Relaxed surfaces of Co2Si3 (P-3m1)

Miller indices refer to the conventional cell with roughly a = 3.8 Å, c = 4.7 Å. A slab's termination, or an adsorbate's site, needn't be the most stable one. Unless it was free, the lattice is the bulk crystal's, which may come from another functional.

A (01-11) slab (12 Co and 18 Si atoms), relaxed in r2SCAN:
30
Lattice="3.8041 0 0 -1.902 5.6683 0 0 0 29.0981" pbc="T T F"
Si 1.902 3.243 7.178
Co 0 4.474 7.497
Si 0 0.054 7.748
Co 1.902 1.254 8.33
Si 0 2.586 8.652
Si 0 4.991 9.689
Co 0 0.714 10.092
Si 1.902 1.938 10.499
Co 0 3.151 11.028
Si 1.902 4.522 11.35
Si 0 1.223 12.37
Co 1.902 2.614 12.752
Si 0 3.834 13.207
Co 1.902 5.059 13.692
Si 1.902 0.77 14.039
Si 1.902 3.135 15.059
Co 0 4.515 15.407
Si 0 0.071 15.891
Co 1.902 1.291 16.346
Si 0 2.682 16.729
Si 0 5.051 17.749
Co 0 0.754 18.07
Si 1.902 1.967 18.599
Co 0 3.192 19.006
Si 1.902 4.582 19.41
Si 0 1.32 20.446
Co 1.902 2.651 20.768
Si 0 3.852 21.35
Co 1.902 5.1 21.601
Si 1.902 0.662 21.92

A (11-20) slab (12 Co and 18 Si atoms), relaxed in r2SCAN:
30
Lattice="4.6127 0 0 0 6.5889 0 0 0 23.5302" pbc="T T F"
Si 0 0 6.953
Si 1.616 2.263 7.005
Si 2.997 4.326 7.005
Co 3.908 2.162 7.077
Co 0.704 4.427 7.077
Si 2.986 1.089 8.863
Si 0 3.294 8.896
Si 1.627 5.5 8.863
Co 0.732 1.081 8.973
Co 3.88 5.508 8.973
Si 0 0 10.83
Si 1.644 2.183 10.808
Co 3.892 2.215 10.817
Co 0.721 4.374 10.817
Si 2.969 4.405 10.808
Co 0.721 1.08 12.713
Si 2.969 1.111 12.722
Si 0 3.294 12.7
Si 1.644 5.478 12.722
Co 3.892 5.509 12.713
Si 0 0 14.634
Co 3.88 2.214 14.557
Co 0.732 4.375 14.557
Si 1.627 2.206 14.667
Si 2.986 4.383 14.667
Si 2.997 1.031 16.525
Co 0.704 1.132 16.454
Co 3.908 5.457 16.454
Si 1.616 5.558 16.525
Si 0 3.294 16.577

A (0001) slab (6 Co and 9 Si atoms), relaxed in r2SCAN:
15
Lattice="3.8041 0 0 -1.902 3.2944 0 0 0 26.5159" pbc="T T F"
Si 0 2.196 7.028
Co 1.902 1.098 7.951
Si 0 0 8.493
Co 0 2.196 9.399
Si 1.902 1.098 10.269
Si 0 2.196 11.617
Co 1.902 1.098 12.553
Si 0 0 13.258
Co 0 2.196 13.963
Si 1.902 1.098 14.899
Si 0 2.196 16.247
Co 1.902 1.098 17.117
Si 0 0 18.023
Co 0 2.196 18.564
Si 1.902 1.098 19.488

A (10-10) slab (20 Co and 30 Si atoms), relaxed in r2SCAN:
50
Lattice="4.6127 0 0 0 7.6082 0 0 0 30.4922" pbc="T T F"
Si 0.338 0 6.988
Co 0.738 1.839 8.186
Si 3.019 1.89 8.179
Si 3.019 5.718 8.178
Co 0.737 5.77 8.186
Si 1.634 3.804 9.007
Si 1.638 0 9.208
Co 3.923 3.804 9.224
Co 3.88 0 9.298
Si 0.028 1.909 10.305
Si 0.028 5.699 10.305
Si 2.983 3.804 11.322
Si 2.985 0 11.404
Co 0.733 0 11.458
Co 0.73 3.804 11.454
Si 1.646 1.911 12.494
Co 3.896 1.904 12.522
Si 1.645 5.697 12.493
Co 3.895 5.704 12.52
Si 0.004 0 13.603
Si 4.609 3.804 13.596
Co 0.725 1.905 14.717
Si 2.976 1.904 14.69
Co 0.723 5.704 14.714
Si 2.975 5.704 14.689
Si 1.638 3.806 15.804
Co 3.89 3.807 15.778
Si 1.637 7.606 15.802
Co 3.887 7.606 15.776
Si 4.608 1.902 16.889
Si 0.004 5.706 16.896
Co 0.717 3.807 17.972
Si 2.967 3.814 17.999
Co 0.717 7.606 17.97
Si 2.967 7.599 17.999
Co 3.88 1.902 19.034
Co 3.883 5.706 19.038
Si 1.628 1.902 19.088
Si 1.63 5.706 19.171
Si 4.585 3.811 20.187
Si 4.585 7.601 20.187
Co 0.733 1.902 21.195
Si 2.975 1.902 21.284
Co 0.69 5.706 21.268
Si 2.978 5.706 21.486
Si 1.594 0.012 22.314
Co 3.875 0.063 22.307
Co 3.875 3.741 22.306
Si 1.594 3.792 22.314
Si 4.275 1.902 23.504

A (01-12) slab (12 Co and 18 Si atoms), relaxed in r2SCAN:
30
Lattice="3.8041 0 0 0 8.043 0 0 0 23.6269" pbc="T T F"
Si 0 0.072 6.897
Si 0 2.783 6.938
Si 0 5.346 7.124
Co 1.902 6.777 7.111
Co 1.902 1.338 7.185
Si 1.902 2.753 8.876
Si 1.902 5.435 8.859
Co 0 1.41 8.982
Si 1.902 8.039 9.024
Co 0 4.031 9.091
Si 0 0.091 10.768
Co 1.902 4.111 10.857
Si 0 5.409 10.87
Co 1.902 6.711 10.91
Si 0 2.661 10.951
Si 1.902 2.79 12.676
Co 0 6.783 12.717
Si 1.902 0.042 12.756
Co 0 1.34 12.77
Si 1.902 5.36 12.859
Co 1.902 1.42 14.536
Co 1.902 4.041 14.645
Si 0 5.455 14.603
Si 0 0.016 14.768
Si 0 2.699 14.751
Co 0 4.113 16.442
Si 1.902 0.105 16.503
Co 0 6.717 16.516
Si 1.902 2.668 16.689
Si 1.902 5.379 16.73
